Relaxed structures: Pmna PdP2O6(010) on I4/mmm Ba3In2O6(001)

1 cell of PdP2O6(010) on 3 of Ba3In2O6(001), with [001] along [010]; the film is strained by +1.1% and +0.3% in the plane and +0.0% along its normal. The learned potential PET-MAD placed the film on the substrate, for up to three pairs of terminations. DFT then relaxed up to 6 Å on each side of the interface, with the rest of the substrate held and the rest of the film rigid, and the same atoms of each slab alone.

The interface (27 Ba, 18 In, 114 O, 20 P and 10 Pd atoms), relaxed in r2SCAN+rVV10:
189
Lattice="4.1927 0 0 0 12.5782 0 0 0 71.68" pbc="T T F"
O 2.092 2.101 7.448
O 2.092 6.294 7.448
O 2.092 10.487 7.448
Ba 0.002 4.19 7.769
Ba 0.002 8.383 7.769
Ba 0.002 12.575 7.769
In 2.096 2.098 9.507
In 2.096 6.29 9.507
In 2.096 10.483 9.507
O 2.096 0.001 9.907
O 4.192 2.096 9.904
O 2.096 4.193 9.907
O 4.192 6.288 9.904
O 2.096 8.386 9.907
O 4.192 10.481 9.904
Ba 4.192 -0.001 11.715
Ba 4.192 4.191 11.715
Ba 4.192 8.384 11.715
O 2.096 0 13.529
O 0 2.096 13.529
O 2.096 4.193 13.529
O 0 6.289 13.529
O 2.096 8.386 13.529
O 0 10.482 13.529
In 2.096 2.096 13.923
In 2.096 6.289 13.923
In 2.096 10.482 13.923
Ba 0 0 15.667
Ba 0 4.193 15.667
Ba 0 8.386 15.667
O 2.096 2.096 16.005
O 2.096 6.289 16.005
O 2.096 10.482 16.005
O 0 0 18.213
O 0 4.193 18.213
O 0 8.386 18.213
Ba 2.096 2.096 18.551
Ba 2.096 6.289 18.551
Ba 2.096 10.482 18.551
In 0 0 20.295
In 0 4.193 20.295
In 0 8.385 20.295
O 2.096 0 20.689
O 0 2.096 20.689
O 2.096 4.193 20.689
O 0 6.289 20.689
O 2.096 8.386 20.689
O 0 10.482 20.689
Ba 2.096 2.096 22.495
Ba 2.096 6.289 22.495
Ba 2.096 10.482 22.495
O 2.096 0 24.301
O 0 2.096 24.301
O 2.096 4.193 24.301
O 0 6.289 24.301
O 2.096 8.386 24.301
O 0 10.482 24.301
In 0 0 24.695
In 0 4.193 24.695
In 0 8.386 24.695
Ba 2.096 2.096 26.44
Ba 2.096 6.289 26.44
Ba 2.096 10.482 26.44
O 0 0 26.778
O 0 4.193 26.778
O 0 8.385 26.778
O 2.096 2.096 28.986
O 2.096 6.289 28.986
O 2.096 10.482 28.986
Ba 0 0 29.324
Ba 0 4.193 29.324
Ba 0 8.386 29.324
In 2.096 2.096 31.068
In 2.096 6.289 31.068
In 2.096 10.482 31.068
O 2.096 0 31.462
O 0 2.096 31.462
O 2.096 4.193 31.462
O 0 6.289 31.462
O 2.096 8.386 31.462
O 0 10.482 31.462
Ba 0.003 4.18 33.33
Ba 0.012 8.385 33.286
Ba 0.008 12.565 33.278
O 0.019 2.026 35.05
O 0.027 6.307 35.009
O 2.116 8.382 35.028
O 2.08 4.172 35.12
O 0.004 10.498 35.096
O 2.11 12.55 35.074
In 2.134 2.085 35.507
In 2.139 6.281 35.474
In 2.102 10.443 35.502
Ba 0.026 12.543 37.252
Ba 4.181 8.328 37.443
O 1.97 1.905 37.545
O 2.029 6.419 37.506
O 2.048 10.502 37.549
Ba 0.646 4.19 37.742
O 3.048 4.141 39.803
O 3.9 7.729 40.069
O 1.342 5.85 40.324
P 2.437 4.857 40.945
P 0.327 6.841 41.063
O 3.458 5.818 41.706
O 1.687 4.075 41.997
O 1.114 7.428 42.217
Pd 2.399 2.687 43.23
Pd 0.323 8.864 43.325
O 3.092 1.176 44.393
O 3.727 10.38 44.41
O 3.158 4.087 44.519
O 3.668 7.478 44.547
O 1.316 12.068 44.821
O 1.318 5.777 44.876
P 2.368 0.479 45.5
P 0.26 11.091 45.513
P 2.373 4.803 45.571
P 0.268 6.743 45.586
O 3.408 12.075 46.209
O 3.413 5.775 46.303
O 1.62 1.228 46.557
O 1.605 4.052 46.616
O 1.043 7.487 46.633
O 1.004 10.33 46.567
Pd 2.37 2.625 47.78
Pd 0.27 8.916 47.785
O 3.133 1.197 48.947
O 3.13 4.04 48.968
O 3.706 7.492 48.965
O 3.7 10.341 48.958
O 1.328 5.773 49.325
O 1.324 12.054 49.319
P 2.37 0.464 50.004
P 2.371 4.787 50.017
P 0.276 6.752 50.015
P 0.271 11.078 50.011
O 3.424 5.766 50.705
O 3.42 12.066 50.702
O 1.608 1.213 51.049
O 1.607 4.053 51.072
O 1.035 7.497 51.066
O 1.03 10.334 51.062
Pd 2.37 2.625 52.238
Pd 0.27 8.916 52.243
O 3.133 1.197 53.405
O 3.13 4.04 53.425
O 3.706 7.492 53.422
O 3.7 10.341 53.416
O 1.328 5.773 53.783
O 1.324 12.054 53.777
P 2.37 0.464 54.462
P 2.371 4.787 54.474
P 0.276 6.752 54.473
P 0.271 11.078 54.469
O 3.424 5.766 55.163
O 3.42 12.066 55.16
O 1.608 1.213 55.507
O 1.607 4.053 55.53
O 1.035 7.497 55.524
O 1.03 10.334 55.52
Pd 2.37 2.625 56.696
Pd 0.27 8.916 56.701
O 3.133 1.197 57.862
O 3.13 4.04 57.883
O 3.706 7.492 57.88
O 3.7 10.341 57.874
O 1.319 12.057 58.178
O 1.327 5.772 58.272
P 2.362 0.449 58.899
P 0.275 11.095 58.908
P 2.376 4.778 58.96
P 0.274 6.763 58.955
O 3.424 5.77 59.639
O 3.414 12.062 59.6
O 1.558 1.191 59.925
O 1.082 10.368 59.945
O 1.679 4.061 60.073
O 0.976 7.497 60.054
Pd 2.467 2.506 61.175
Pd 0.224 9.03 61.195
O 3.259 0.965 62.042
O 3.655 10.532 62.146
O 1.353 12.066 62.681
P 2.44 0.498 63.282
P 0.281 11.075 63.352
O 3.45 12.101 64.042
O 1.861 1.589 64.063
O 0.881 10.079 64.228

The strained slab of Pmna PdP2O6(010) alone (60 O, 20 P and 10 Pd atoms), relaxed in r2SCAN+rVV10:
90
Lattice="4.1927 0 0 0 12.5782 0 0 0 38.4" pbc="T T F"
O 2.967 3.728 7.488
O 3.907 7.766 7.522
O 1.345 5.747 7.639
P 2.369 4.742 8.349
P 0.318 6.739 8.366
O 3.438 5.737 9.012
O 1.544 4.229 9.558
O 1.142 7.241 9.584
Pd 2.335 2.725 10.454
Pd 0.33 8.744 10.468
O 3.084 1.129 11.478
O 3.746 10.329 11.492
O 3.157 3.996 11.764
O 3.675 7.466 11.756
O 1.317 12.02 11.938
O 1.317 5.729 12.066
P 2.378 0.432 12.599
P 0.262 11.032 12.609
P 2.359 4.763 12.777
P 0.277 6.702 12.773
O 3.417 12.026 13.303
O 3.414 5.734 13.481
O 1.654 1.195 13.665
O 0.989 10.274 13.677
O 1.575 4.038 13.828
O 1.061 7.433 13.821
Pd 2.371 2.587 14.93
Pd 0.271 8.878 14.935
O 3.133 1.159 16.097
O 3.131 4.002 16.118
O 3.707 7.454 16.115
O 3.701 10.303 16.108
O 1.329 5.735 16.475
O 1.325 12.016 16.469
P 2.371 0.426 17.155
P 2.372 4.749 17.167
P 0.277 6.714 17.166
P 0.272 11.04 17.161
O 3.425 5.728 17.855
O 3.421 12.027 17.852
O 1.609 1.175 18.199
O 1.608 4.015 18.222
O 1.036 7.459 18.217
O 1.031 10.295 18.212
Pd 2.371 2.587 19.388
Pd 0.271 8.878 19.393
O 3.133 1.159 20.555
O 3.131 4.002 20.576
O 3.707 7.454 20.573
O 3.701 10.303 20.566
O 1.329 5.735 20.933
O 1.325 12.016 20.927
P 2.371 0.426 21.613
P 2.372 4.749 21.625
P 0.277 6.714 21.623
P 0.272 11.04 21.619
O 3.425 5.728 22.313
O 3.421 12.027 22.31
O 1.609 1.175 22.657
O 1.608 4.015 22.68
O 1.036 7.459 22.675
O 1.031 10.295 22.67
Pd 2.371 2.587 23.846
Pd 0.271 8.878 23.851
O 3.133 1.159 25.013
O 3.131 4.002 25.034
O 3.707 7.454 25.031
O 3.701 10.303 25.024
O 1.32 12.019 25.328
O 1.328 5.733 25.422
P 2.363 0.41 26.049
P 2.377 4.74 26.11
P 0.275 6.724 26.105
P 0.276 11.056 26.059
O 3.425 5.732 26.789
O 3.415 12.024 26.751
O 1.559 1.153 27.076
O 1.083 10.33 27.096
O 1.68 4.022 27.223
O 0.977 7.458 27.204
Pd 2.468 2.468 28.326
Pd 0.225 8.992 28.345
O 3.26 0.927 29.193
O 3.655 10.494 29.296
O 1.354 12.028 29.831
P 2.441 0.46 30.432
P 0.282 11.037 30.502
O 1.861 1.551 31.213
O 3.451 12.063 31.192
O 0.882 10.041 31.378
